Relaxed structures from a DFT study of CoP3 (Im-3)

They can include metastable forms and reference structures, such as a clean host or a free molecule. Learned potentials proposed many of the starting structures, and made any amorphous part.

A crystal (CoP3), relaxed in rev-vdW-DF2:
{"group": "Im-3", "cell": {"a": 7.716}, "sites": [["Co", "8c", 0.25, 0.25, 0.25], ["P", "24g", 0, 0.3473, 0.1462]]}
